Relaxed structures from a DFT study of interstitial H near the interface of amorphous HfO2 on amorphous InGaZnO4

They can include metastable forms and reference structures, such as a clean host or a free molecule. Learned potentials proposed many of the starting structures, and made any amorphous part.

A periodic cell (Ga40HHf80In40O320Zn40, charge -1), relaxed in HSE06:
521
Lattice="11 11 0 -11 11 0 0 0 26.3517" pbc="T T T"
O -4.94 8.422 0.113
O 6.059 8.421 0.114
O -3.081 12.091 0.056
O 7.906 12.088 0.056
In -9.284 9.328 0.244
In 1.718 9.33 0.248
O 4.361 5.738 0.427
O 4.358 16.736 0.429
O -5.807 11.101 0.485
O 5.204 11.1 0.471
Ga 0.854 4.336 0.719
O -7.568 8.291 0.663
O 3.435 8.293 0.658
Ga 0.848 15.332 0.706
In -1.415 2.122 0.92
O -0.614 5.611 0.878
In -1.393 13.095 0.935
O -0.615 16.608 0.872
Zn -5.771 13.04 1.015
Zn 5.233 13.039 1.006
O 0.192 7.976 1.128
O 0.188 18.976 1.127
O -3.32 9.802 1.507
O 7.672 9.805 1.511
Zn -4.029 7.481 1.589
Zn 6.965 7.464 1.58
O -3.815 5.416 1.683
O -3.816 16.404 1.685
In -6.153 9.57 1.811
In 4.862 9.569 1.801
In -1.296 9.514 1.894
O -10.256 10.296 1.864
O 0.744 10.296 1.868
In -9.113 12.039 1.92
In 1.89 12.042 1.902
In -1.299 20.527 1.874
O 0.745 2.833 1.984
O 1.839 5.369 1.981
O 0.738 13.825 1.97
O 1.837 16.361 1.969
Zn -3.723 11.606 2.061
Zn 7.276 11.61 2.065
Ga -2 5.519 2.224
In 3.636 6.611 2.19
O -7.36 13.155 2.214
O 3.642 13.167 2.196
Ga -2 16.504 2.215
In 3.632 17.612 2.194
O -2.229 7.447 2.324
O -2.232 18.442 2.312
O -4.399 13.411 2.392
O 6.602 13.419 2.388
Ga 0.654 6.774 2.469
Ga 0.646 17.761 2.458
O -1.762 3.679 2.64
O -1.759 14.666 2.635
O -1.746 11.879 2.7
O 9.256 11.893 2.683
O -5.65 7.751 2.776
O 5.351 7.752 2.777
O -7.788 10.444 2.823
O 3.221 10.472 2.772
Zn 2.962 3.79 2.908
Zn 2.959 14.795 2.894
Zn 6.209 15.22 2.937
Zn -4.791 15.209 2.951
O 1.995 7.834 3.105
O 1.982 18.823 3.104
O -5.133 10.834 3.397
O 5.862 10.842 3.397
O 4.506 4.909 3.473
O 4.507 15.903 3.467
O -0.53 5.937 3.636
Ga -9.356 9.615 3.569
Ga 1.689 9.632 3.561
O -0.539 16.923 3.625
Zn -6.746 11.93 3.709
Zn 4.251 11.942 3.698
In 0.102 3.854 3.794
In 0.102 14.838 3.789
O -0.723 9.273 3.943
Zn -2.817 13.433 3.857
Zn 8.164 13.458 3.854
O -0.72 20.293 3.931
O -9.777 11.607 4.1
O 1.216 11.612 4.102
O -3.342 5.981 4.536
O -3.351 16.988 4.54
In -1.9 18.593 4.518
O 1.99 4.019 4.582
In -1.881 7.579 4.563
In -0.79 11.323 4.635
In 10.197 11.371 4.607
O 1.991 15.025 4.572
In -5.213 7.182 4.743
In 5.778 7.185 4.747
Ga -4.148 10.366 4.849
Ga 6.844 10.38 4.853
O 3.676 17.844 4.944
O 3.671 6.855 4.968
O -3.72 8.633 4.985
O 7.274 8.645 4.982
O -4.206 14.273 5.026
O 6.784 14.285 5.035
O -0.787 2.659 5.209
O 8.181 11.669 5.247
O -0.787 13.624 5.192
O -2.801 11.634 5.265
O -8.941 9.427 5.421
O 2.218 9.512 5.365
O -7.245 12.697 5.398
O 3.756 12.712 5.388
In 3.632 15.846 5.543
In 3.615 4.861 5.558
Ga -3.74 4.822 5.91
Ga -3.742 15.811 5.902
Ga -7.995 8.025 6.132
Ga 3.001 8.064 6.133
In -8.976 11.62 6.086
In 2.047 11.594 6.083
Zn -5.548 13.148 6.066
Zn 5.445 13.157 6.068
O -5.365 5.628 6.31
O -5.018 11.077 6.324
O 5.983 11.087 6.333
O -5.365 16.61 6.306
O -1.124 7.477 6.52
O 0.005 10.662 6.542
O -1.088 18.487 6.458
O -0.032 21.74 6.499
O -6.247 8.471 6.719
O 4.763 8.474 6.735
Zn 0.375 19.785 6.76
Ga -0.358 14.037 6.939
Ga -0.363 3.083 6.96
Zn 0.303 8.738 6.982
Ga -3.262 11.935 7.112
Ga 7.747 11.982 7.1
O -2.692 4.892 7.42
O 1.813 7.487 7.39
O 0.074 15.752 7.416
O -2.668 15.876 7.401
O 1.817 18.419 7.373
O 0.034 4.788 7.497
Ga -6.116 10.138 7.475
Ga 4.89 10.143 7.48
O 1.001 1.928 7.587
O 3.262 4.551 7.563
O 1.009 12.906 7.588
O 3.295 15.493 7.555
Ga -1.24 17.077 7.583
Ga -1.298 6.127 7.733
Zn -5.427 6.981 7.742
Zn 5.559 6.962 7.725
O -7.865 10.698 7.685
O 3.151 10.712 7.709
O -4.506 13.232 7.699
O 6.48 13.251 7.706
O -1.796 2.174 7.778
O -1.792 13.149 7.768
Zn 1.705 5.65 8.119
O -2.533 10.563 8.097
O 8.464 10.594 8.074
Zn 1.746 16.601 8.079
In -0.609 11.394 8.448
In 10.401 11.388 8.437
O -3.804 7.287 8.718
O 7.193 7.286 8.686
O 0.577 20.51 8.819
In -3.187 3.475 8.938
In -3.193 14.437 8.94
O 0.584 9.594 9.004
O -5.235 10.407 9.028
O 5.764 10.421 9.044
Zn 2.049 2.241 9.141
Zn 2.067 13.269 9.134
Ga -8.642 9.978 9.23
Ga 4.221 15.549 9.239
Ga 4.179 4.532 9.257
O 4.519 6.441 9.257
In -3.442 9.19 9.332
In 7.566 9.193 9.262
Ga 2.4 10.019 9.269
O 4.506 17.44 9.252
O -0.756 17.644 9.325
O -0.838 6.745 9.415
Zn -5.498 12.378 9.458
Zn 5.518 12.401 9.455
O -7.056 13.675 9.517
O 3.954 13.706 9.567
O -7.388 8.889 9.98
O 3.65 8.915 10.01
O -4.888 15.482 9.994
O 6.096 15.494 9.997
O 2.445 5.341 10.089
O 2.397 16.383 10.087
Ga -0.105 19.303 10.056
O -8.877 11.444 10.248
O 2.23 11.519 10.263
O -3.837 12.955 10.299
O 7.195 12.965 10.275
O -0.916 0.917 10.397
O -0.94 11.9 10.414
In 6.334 6.587 10.54
Ga 3.185 7.12 10.528
Ga 3.15 18.126 10.532
In -4.664 6.595 10.579
Ga -0.038 8.755 10.562
O -1.977 14.942 10.614
O -1.722 20.005 10.586
O -2.106 4.038 10.687
O -1.845 9.152 10.784
Ga -1.382 16.666 10.783
O 1.393 2.715 10.938
Ga -1.373 5.774 10.858
O 1.321 13.753 10.91
O 1.467 7.741 11.077
O -4.611 8.727 11.085
O 6.494 8.774 11.078
Ga -6.135 9.819 11.116
Ga 4.929 9.845 11.098
O 1.382 18.878 11.066
O -6.023 11.639 11.27
O 5.069 11.672 11.313
In -2.699 11.669 11.418
In 8.317 11.676 11.372
Zn 0.684 11.716 11.496
Ga 1.734 4.375 11.61
Zn -10.358 11.591 11.551
In -7.635 12.833 11.565
In 3.417 12.852 11.58
Ga 1.673 15.404 11.59
O -2.827 17.426 11.602
O -2.842 6.487 11.711
Zn -4.186 14.388 11.7
Zn 6.84 14.404 11.681
O 0.006 5.077 11.883
O -6.491 6.699 11.866
O 4.576 6.719 11.873
O 0.007 16.231 11.898
O 3.518 3.904 12.139
O 0.467 9.805 12.186
O 3.406 14.903 12.21
In -1.139 3.232 12.447
In -1.111 14.214 12.519
In -2.42 19.436 12.521
O 0.285 20.939 12.567
In -2.507 8.563 12.745
O -6.874 9.371 12.768
O 4.249 9.415 12.777
Ga 4.448 5.223 12.914
Ga 1.191 8.203 12.948
O -3.007 13.234 12.884
O 7.917 13.158 12.902
Ga 4.431 16.205 12.895
O 8.11 10.497 13.005
O -3.448 10.618 12.986
Ga 1.041 19.309 12.953
O 6.152 15.51 13.147
O -0.241 1.554 13.181
O -0.443 7.305 13.206
O -0.242 12.427 13.168
O -4.814 15.532 13.175
O -8.375 12.005 13.316
O 2.628 12.001 13.298
O -0.625 18.476 13.346
O 2.142 6.588 13.476
Zn 5.521 8.24 13.477
Zn -5.555 8.252 13.475
O 1.992 17.672 13.454
O 1.223 3.864 13.593
O 1.023 14.827 13.581
Zn -3.247 5.794 13.681
Zn -3.254 16.806 13.717
O 7.232 7.642 13.826
O -3.884 7.602 13.894
Zn -0.595 10.574 13.88
Zn 10.232 10.715 13.931
O -1.594 4.582 13.99
O -1.633 15.635 13.984
Hf 0.274 5.654 14.112
H -1.4 9.191 14.083
Zn 3.285 10.308 14.136
Hf 0.207 16.721 14.12
Zn -7.772 10.307 14.151
Hf 1.412 2.083 14.471
Hf 1.405 13.062 14.471
Hf -3.678 11.961 14.593
Hf 7.401 11.984 14.626
O 1.855 8.815 14.693
O 4.251 16.514 14.724
O 1.809 19.827 14.75
O 4.295 5.495 14.756
O -5.417 13.251 15.081
O 5.632 13.262 15.088
Hf 3.018 7.099 15.295
O -6.335 8.223 15.341
O 4.717 8.212 15.318
Hf 2.964 18.126 15.273
O 8.926 10.888 15.389
O -2.186 10.965 15.389
O 0.588 11.241 15.434
Hf -5.295 15.222 15.41
Hf 5.677 15.244 15.394
O -10.382 11.295 15.507
O -3.64 5.183 15.641
O 6.052 10.834 15.716
O -2.618 13.449 15.686
O 8.407 13.359 15.723
O -3.663 16.26 15.714
O -5.004 10.832 15.752
O 2.845 13.59 15.834
O 1.635 16.634 15.822
O 0.066 2.784 15.931
O 1.68 5.628 15.865
O -0.769 6 15.889
O -8.162 13.579 15.869
O 0.097 13.732 15.949
O -0.801 17.028 15.901
O 3.291 10.747 16.035
O -7.731 10.736 16.057
Hf -1.807 4.271 16.174
Hf -1.847 15.287 16.191
Hf -1.091 12.149 16.519
Hf -6.512 12.237 16.537
Hf 4.503 12.251 16.524
Hf -1.028 1.15 16.567
Hf -9.701 9.736 16.714
Hf 1.285 9.727 16.707
Hf -5.172 9.023 16.774
Hf 5.838 9.036 16.775
O -3.499 8.019 16.946
O 7.509 8.047 16.943
O 2.384 7.873 17.132
O -0.207 8.249 17.136
O 2.377 18.841 17.143
O -0.21 19.258 17.144
O -5.605 15.288 17.344
O 5.404 15.303 17.337
Hf 0.591 6.4 17.434
Hf 0.58 17.404 17.43
Hf 1.754 3.349 17.482
Hf 1.734 14.342 17.467
O -0.14 15.334 17.632
O -0.121 4.337 17.654
O -0.535 10.612 17.77
O 10.465 10.605 17.816
O -2.687 4.633 17.948
O -5.917 7.41 17.923
O 5.079 7.415 17.903
O -5.167 12.475 18.047
O 5.837 12.477 18.036
O -2.702 15.613 17.977
Hf -1.97 8.745 18.134
Hf -4.257 17.102 18.14
Hf -1.964 19.753 18.144
Hf -4.255 6.107 18.161
O 3.46 13.28 18.243
O -1.68 1.972 18.3
O 2.223 10.277 18.343
O -1.688 12.96 18.279
O -7.541 13.287 18.278
O -8.762 10.257 18.365
O -5.916 9.927 18.508
O 5.081 9.936 18.5
O -3.056 10.387 18.547
O 2.082 16.134 18.545
O 2.098 5.145 18.563
O 7.943 10.399 18.561
O 1.021 1.986 18.672
O 1.025 13.02 18.711
Hf -7.466 8.504 19.017
Hf 3.533 8.511 19.009
Hf 5.206 14.217 19.144
O -2.877 7.188 19.216
Hf -5.788 14.215 19.152
O -2.878 18.18 19.204
Hf -1.18 3.763 19.293
O -0.416 6.141 19.32
Hf -1.179 14.747 19.287
O -0.413 17.138 19.313
Hf -1.323 11.396 19.619
Hf 9.672 11.407 19.643
O -5.166 5.292 19.707
O 1.664 7.777 19.692
Hf -4.695 11.254 19.735
Hf 6.307 11.259 19.739
Hf -8.452 11.844 19.688
Hf 2.546 11.852 19.681
O -5.168 16.297 19.697
O 1.668 18.772 19.704
O -1.014 9.005 19.95
O -1.023 19.985 19.971
O -4.17 13.507 20.177
O 6.824 13.507 20.169
Hf 1.37 5.771 20.368
O -6.449 12.27 20.378
O 4.546 12.28 20.364
Hf 1.368 16.762 20.362
O -2.372 4.763 20.53
O -2.357 15.756 20.536
O -8.007 9.926 20.622
O 2.994 9.929 20.604
O -10.478 11.174 20.619
O 0.526 11.173 20.607
O -1.293 2.189 20.745
O 0.405 4.042 20.729
O -6.74 7.601 20.663
O 4.258 7.604 20.651
O -1.29 13.174 20.726
O 0.398 15.042 20.734
O -6.826 14.829 20.798
O 4.165 14.831 20.789
Hf -1.748 6.664 20.915
O -2.893 11.161 20.902
O 8.101 11.174 20.918
Hf -1.749 17.666 20.906
Hf 0.795 9.13 21.029
Hf 0.796 20.123 21.036
O -5.012 9.922 21.44
O 5.986 9.923 21.429
O -8.731 13.003 21.391
O 2.268 12.999 21.392
Hf 4.667 5.725 21.584
Hf 4.665 16.724 21.59
Hf -3.487 3.554 21.737
O 0.153 7.035 21.743
Hf -3.484 14.558 21.738
O 0.152 18.027 21.742
Hf 0.377 2.24 21.869
O -3.075 7.827 21.867
Hf 0.372 13.235 21.86
O -3.076 18.827 21.867
O 2.541 5.935 21.977
O 2.538 16.927 21.974
Hf 4.186 9.228 22.243
O -4.497 5.22 22.286
Hf -6.814 9.23 22.252
Hf -6.876 13.334 22.321
Hf 4.119 13.335 22.316
O -4.497 16.223 22.282
Hf -3.097 9.778 22.379
Hf 7.903 9.777 22.384
O 2.079 8.692 22.595
O -0.925 9.555 22.568
O 2.077 19.685 22.603
O -0.93 20.557 22.575
O 4.041 11.231 22.84
O -2.059 5.629 22.85
O -6.957 11.231 22.851
O -4.837 13.438 22.895
O 6.158 13.437 22.886
O -2.064 16.627 22.853
O -5.915 7.394 23.089
O 5.083 7.394 23.08
O -2.279 2.888 23.223
O 4.141 4.288 23.211
O -2.262 13.872 23.206
O 4.142 15.288 23.21
Hf 1.532 6.968 23.438
O 0.597 11.818 23.449
Hf 1.532 17.958 23.434
O 0.599 0.822 23.455
O 0.399 3.392 23.526
O 0.404 14.388 23.521
Hf -3.758 6.735 23.562
Hf -3.759 17.735 23.562
O -2.486 11.117 24.008
O 8.512 11.121 24.012
O -3.758 8.78 24.105
O 7.236 8.783 24.105
Hf -1.316 4.422 24.327
O -7.75 13.116 24.302
O 3.25 13.114 24.295
Hf -1.313 15.416 24.316
Hf -0.598 10.409 24.366
Hf 10.398 10.416 24.372
O -7.028 9.278 24.504
O 3.975 9.277 24.494
O 0.093 6.026 24.58
O -4.874 11.33 24.595
O 6.124 11.33 24.581
Hf -3.654 12.991 24.554
Hf 7.331 12.998 24.561
O 0.092 17.021 24.581
O 2.953 6.356 24.691
O 2.955 17.351 24.69
O -5.114 5.864 24.893
O 0.626 8.634 24.894
Hf -6.87 11.248 24.877
Hf 4.129 11.246 24.866
O -5.116 16.866 24.889
O 0.62 19.637 24.895
Hf 1.195 2.066 25
Hf 1.194 13.062 24.99
Hf 3.977 4.367 25.172
O -2.503 6.383 25.24
Hf 3.978 15.368 25.171
O -2.509 17.402 25.242
Hf -6.423 7.435 25.316
Hf 4.577 7.436 25.312
O -2.802 3.646 25.534
O -2.819 14.661 25.497
Hf -3.71 10.033 25.782
Hf 7.284 10.039 25.782
O -5.474 14.104 25.767
O 5.535 14.1 25.754
Hf -0.841 18.279 25.848
O -0.191 0.796 25.926
O -0.289 3.333 25.932
Hf -0.839 7.278 25.852
O -1.692 9.245 25.873
O -0.182 11.785 25.922
O -0.3 14.322 25.927
O -1.694 20.254 25.882
O 2.231 3.704 25.996
O 2.228 14.702 25.987
O -8.615 11.379 26.127
O 2.388 11.378 26.118
Zn -4.188 4.807 26.245
Zn -4.203 15.798 26.246
